Relaxed structures: Im-3m Li(100) on P63/mmc NiSb(10-10)

10 cells of Li(100) on 6 of NiSb(10-10), with [02-1] along [1-210]; the film is strained by +0.8% and −1.5% in the plane and +0.8% along its normal. The learned potential PET-MAD placed the film on the substrate, for up to three pairs of terminations. DFT then relaxed up to 6 Å on each side of the interface, with the rest of the substrate held and the rest of the film rigid, and the same atoms of each slab alone.

The interface (Li70Ni48Sb48), relaxed in r2SCAN+rVV10:
166
Lattice="7.8296 0 0 0 15.3045 0 0 0 38.4" pbc="T T F"
Sb 0.001 1.274 7.35
Sb 3.916 1.274 7.35
Sb 0.001 6.376 7.35
Sb 3.916 6.376 7.35
Sb 0.001 11.477 7.35
Sb 3.916 11.477 7.35
Ni 1.956 0.03 8.51
Ni 5.871 0.03 8.51
Ni 1.958 2.518 8.509
Ni 5.872 2.518 8.509
Ni 1.956 5.131 8.51
Ni 5.871 5.131 8.51
Ni 1.958 7.62 8.509
Ni 5.872 7.62 8.509
Ni 1.956 10.233 8.51
Ni 5.871 10.233 8.51
Ni 1.958 12.722 8.509
Ni 5.872 12.722 8.509
Sb -0.001 3.825 9.433
Sb 3.914 3.825 9.433
Sb -0.001 8.927 9.433
Sb 3.914 8.927 9.433
Sb -0.001 14.028 9.433
Sb 3.914 14.028 9.433
Sb 1.957 1.275 10.709
Sb 5.872 1.275 10.709
Sb 1.957 6.377 10.709
Sb 5.872 6.377 10.709
Sb 1.957 11.478 10.709
Sb 5.872 11.478 10.709
Ni 0.001 2.559 11.784
Ni 3.915 2.559 11.784
Ni -0.001 5.094 11.783
Ni 3.914 5.094 11.783
Ni 0.001 7.66 11.784
Ni 3.915 7.66 11.784
Ni -0.001 10.195 11.783
Ni 3.914 10.195 11.783
Ni 0.001 12.762 11.784
Ni 3.915 12.762 11.784
Ni -0.001 15.297 11.783
Ni 3.914 15.297 11.783
Sb 1.957 3.826 12.903
Sb 5.872 3.826 12.903
Sb 1.957 8.928 12.903
Sb 5.872 8.928 12.903
Sb 1.957 14.029 12.903
Sb 5.872 14.029 12.903
Sb 0 1.275 14.033
Sb 3.915 1.275 14.033
Sb 0 6.377 14.033
Sb 3.915 6.377 14.033
Sb 0 11.478 14.033
Sb 3.915 11.478 14.033
Ni 1.962 5.09 15.147
Ni 5.872 5.09 15.149
Ni 1.95 7.663 15.143
Ni 5.878 10.205 15.146
Ni 1.962 2.546 15.165
Ni 5.869 2.546 15.156
Ni 5.876 7.66 15.151
Ni 1.953 10.211 15.172
Ni 1.957 12.76 15.188
Ni 5.871 12.764 15.184
Ni 1.96 15.299 15.181
Ni 5.869 15.296 15.179
Sb -0.001 3.787 16.244
Sb 3.916 8.954 16.229
Sb 3.918 3.793 16.27
Sb 7.826 8.964 16.28
Sb 3.91 14.031 16.301
Sb 0.003 14.053 16.288
Sb 1.953 1.304 17.434
Sb 5.865 1.296 17.412
Sb 1.957 6.378 17.393
Sb 5.878 6.376 17.401
Sb 5.874 11.434 17.407
Sb 1.957 11.432 17.469
Ni 3.911 5.082 18.44
Ni 7.828 5.114 18.383
Ni 3.92 7.628 18.377
Ni 3.902 0.017 18.545
Ni 0.014 7.672 18.451
Ni 3.928 10.127 18.548
Ni 3.917 12.738 18.518
Ni 7.825 12.736 18.457
Ni 7.825 0.016 18.567
Ni 3.917 2.58 18.597
Ni 7.821 2.602 18.576
Ni 7.817 10.178 18.643
Sb 5.916 4.038 19.732
Sb 1.909 4.088 19.673
Sb 2.02 8.708 19.661
Sb 5.831 8.69 19.736
Sb 1.934 14.016 19.727
Sb 5.881 13.987 19.698
Li 1.818 1.383 20.134
Li 5.961 1.413 20.076
Li 5.599 11.297 20.093
Li 2.476 11.407 20.331
Li 7.405 6.304 20.541
Li 4.359 6.404 20.536
Li 0.01 12.363 20.937
Li 4.008 0.014 21.168
Li 3.846 3.198 21.202
Li 0.08 9.443 21.243
Li 7.591 15.196 21.605
Li 0.227 3.289 21.745
Li 1.97 6.336 21.842
Li 3.685 9.301 21.841
Li 5.181 12.879 22.27
Li 5.518 4.802 22.604
Li 6.217 7.825 22.611
Li 2.071 13.807 22.604
Li 2.851 1.566 23.145
Li 0.835 11.096 23.254
Li 5.777 2.116 23.755
Li 2.689 4.245 23.999
Li 1.232 8.4 24.014
Li 5.941 10.328 23.982
Li 7.688 5.592 24.156
Li 4.063 7.051 24.186
Li 3.24 11.601 24.173
Li 7.299 13.368 24.206
Li 0.696 0.915 24.269
Li 4.387 14.711 24.32
Li 6.641 0.196 25.991
Li 3.509 1.727 25.991
Li 0.377 3.257 25.991
Li 5.075 4.787 25.991
Li 1.943 6.318 25.991
Li 6.641 7.848 25.991
Li 3.509 9.379 25.991
Li 0.377 10.909 25.991
Li 5.075 12.44 25.991
Li 1.943 13.97 25.991
Li 1.159 0.963 27.688
Li 5.857 2.494 27.688
Li 2.725 4.024 27.688
Li 7.423 5.555 27.688
Li 4.291 7.085 27.688
Li 1.159 8.616 27.688
Li 5.857 10.146 27.688
Li 2.725 11.676 27.688
Li 7.423 13.207 27.688
Li 4.291 14.737 27.688
Li 6.641 0.201 29.38
Li 3.509 1.732 29.38
Li 0.377 3.262 29.38
Li 5.075 4.793 29.38
Li 1.943 6.323 29.38
Li 6.641 7.854 29.38
Li 3.509 9.384 29.38
Li 0.377 10.915 29.38
Li 5.075 12.445 29.38
Li 1.943 13.976 29.38
Li 1.159 0.966 31.243
Li 5.857 2.497 31.243
Li 2.725 4.027 31.243
Li 7.423 5.558 31.243
Li 4.291 7.088 31.243
Li 1.159 8.618 31.243
Li 5.857 10.149 31.243
Li 2.725 11.679 31.243
Li 7.423 13.21 31.243
Li 4.291 14.74 31.243

The strained slab of Im-3m Li(100) alone (Li70), relaxed in r2SCAN+rVV10:
70
Lattice="7.8296 0 0 0 15.3045 0 0 0 24" pbc="T T F"
Li 1.168 0.977 6.747
Li 5.866 2.507 6.747
Li 2.734 4.038 6.747
Li 7.432 5.568 6.747
Li 4.3 7.099 6.747
Li 1.168 8.629 6.747
Li 5.866 10.16 6.747
Li 2.734 11.69 6.747
Li 7.432 13.221 6.747
Li 4.3 14.751 6.747
Li 6.65 0.212 8.611
Li 3.518 1.742 8.611
Li 0.386 3.273 8.611
Li 5.084 4.803 8.611
Li 1.952 6.334 8.611
Li 6.65 7.864 8.611
Li 3.518 9.395 8.611
Li 0.386 10.925 8.611
Li 5.084 12.456 8.611
Li 1.952 13.986 8.611
Li 1.169 0.974 10.304
Li 5.867 2.505 10.304
Li 2.735 4.035 10.304
Li 7.433 5.566 10.304
Li 4.301 7.096 10.304
Li 1.169 8.627 10.304
Li 5.867 10.157 10.304
Li 2.735 11.687 10.304
Li 7.433 13.218 10.304
Li 4.301 14.748 10.304
Li 6.65 0.207 12.001
Li 3.518 1.737 12.001
Li 0.387 3.268 12.001
Li 5.084 4.798 12.001
Li 1.952 6.329 12.001
Li 6.65 7.859 12.001
Li 3.518 9.39 12.001
Li 0.387 10.92 12.001
Li 5.084 12.451 12.001
Li 1.952 13.981 12.001
Li 1.169 0.974 13.698
Li 5.867 2.505 13.698
Li 2.735 4.035 13.698
Li 7.432 5.565 13.698
Li 4.301 7.096 13.698
Li 1.169 8.626 13.698
Li 5.867 10.157 13.698
Li 2.735 11.687 13.698
Li 7.432 13.218 13.698
Li 4.301 14.748 13.698
Li 6.651 0.212 15.389
Li 3.519 1.743 15.389
Li 0.387 3.273 15.389
Li 5.085 4.804 15.389
Li 1.953 6.334 15.389
Li 6.651 7.864 15.389
Li 3.519 9.395 15.389
Li 0.387 10.925 15.389
Li 5.085 12.456 15.389
Li 1.953 13.986 15.389
Li 1.169 0.977 17.253
Li 5.866 2.507 17.253
Li 2.735 4.038 17.253
Li 7.432 5.568 17.253
Li 4.3 7.099 17.253
Li 1.169 8.629 17.253
Li 5.866 10.16 17.253
Li 2.735 11.69 17.253
Li 7.432 13.221 17.253
Li 4.3 14.751 17.253
